Relaxed structures: AlOCl on GaS

In the stack, the two sheets are strained by up to about 3% to share a cell.

The stack (Al24Cl24Ga24O24S24), relaxed in r2SCAN+rVV10:
120
Lattice="9.4318 0 0 2.9182 14.2413 0 0 0 26.9325" pbc="T T F"
S 7.41 0.395 7.009
S 1.365 1.58 7.009
S 4.751 2.769 7.009
S 8.14 3.956 7.009
S 2.095 5.141 7.009
S 5.481 6.329 7.008
S 8.87 7.517 7.009
S 2.825 8.701 7.009
S 6.21 9.889 7.009
S 9.599 11.076 7.009
S 3.554 12.261 7.009
S 6.94 13.449 7.009
Ga 3.394 1.188 8.08
Ga 6.782 2.379 8.076
Ga 0.738 3.559 8.077
Ga 4.124 4.748 8.08
Ga 7.512 5.939 8.076
Ga 1.468 7.119 8.077
Ga 4.853 8.308 8.081
Ga 8.241 9.499 8.077
Ga 2.197 10.679 8.078
Ga 5.582 11.868 8.081
Ga 8.97 13.06 8.077
Ga 2.926 14.239 8.077
Ga 3.394 1.188 10.52
Ga 6.783 2.377 10.52
Ga 0.734 3.559 10.515
Ga 4.126 4.75 10.517
Ga 7.513 5.939 10.52
Ga 1.465 7.121 10.518
Ga 4.855 8.311 10.521
Ga 8.242 9.499 10.522
Ga 2.193 10.681 10.52
Ga 5.582 11.869 10.523
Ga 8.97 13.059 10.522
Ga 2.921 14.239 10.517
S 7.406 0.395 11.592
S 1.36 1.578 11.576
S 4.749 2.773 11.58
S 8.139 3.955 11.589
S 2.097 5.138 11.574
S 5.484 6.332 11.582
S 8.871 7.515 11.593
S 2.827 8.699 11.585
S 6.212 9.891 11.591
S 9.598 11.076 11.596
S 3.55 12.261 11.586
S 6.936 13.453 11.589
Cl 5.001 1.944 14.943
Cl 1.86 1.954 14.946
Cl 8.146 1.951 14.934
Cl 1.793 5.515 14.948
Cl 4.936 5.504 14.94
Cl 8.082 5.514 14.935
Cl 4.882 9.068 14.934
Cl 8.027 9.072 14.933
Cl 11.167 9.072 14.938
Cl 4.833 12.633 14.935
Cl 7.977 12.628 14.937
Cl 11.118 12.631 14.932
Al 6.57 1.949 16.604
Al 3.426 1.95 16.606
Al 9.714 1.95 16.605
Al 3.369 5.51 16.606
Al 6.513 5.51 16.603
Al 9.656 5.511 16.605
Al 3.312 9.07 16.603
Al 6.457 9.071 16.601
Al 9.6 9.071 16.602
Al 3.256 12.631 16.602
Al 6.401 12.631 16.602
Al 9.545 12.63 16.601
O 0.31 0.17 17.048
O 3.454 0.17 17.05
O 6.599 0.169 17.049
O 6.542 3.729 17.049
O 9.685 3.731 17.049
O 3.342 7.29 17.049
O 6.485 7.291 17.048
O 9.628 7.291 17.05
O 3.285 10.85 17.048
O 6.428 10.851 17.048
O 9.573 10.851 17.05
O 3.398 3.73 17.051
O 1.854 1.95 17.827
O 4.998 1.95 17.827
O 8.142 1.949 17.824
O 1.798 5.51 17.829
O 4.942 5.51 17.825
O 8.085 5.51 17.824
O 4.885 9.07 17.824
O 8.029 9.071 17.823
O 11.173 9.07 17.825
O 4.828 12.631 17.824
O 7.972 12.631 17.824
O 11.117 12.631 17.823
Al 1.882 0.169 18.272
Al 5.026 0.17 18.272
Al 8.17 0.169 18.272
Al 1.826 3.73 18.272
Al 4.969 3.73 18.272
Al 8.113 3.73 18.272
Al 1.769 7.291 18.272
Al 4.913 7.29 18.272
Al 8.057 7.29 18.272
Al 4.857 10.851 18.271
Al 8.001 10.851 18.271
Al 11.144 10.85 18.271
Cl 0.31 0.17 19.937
Cl 3.454 0.169 19.938
Cl 6.598 0.17 19.938
Cl 3.397 3.73 19.937
Cl 6.541 3.731 19.937
Cl 9.686 3.73 19.937
Cl 3.341 7.291 19.938
Cl 6.485 7.291 19.937
Cl 9.629 7.29 19.937
Cl 3.284 10.852 19.937
Cl 6.43 10.851 19.937
Cl 9.572 10.851 19.937
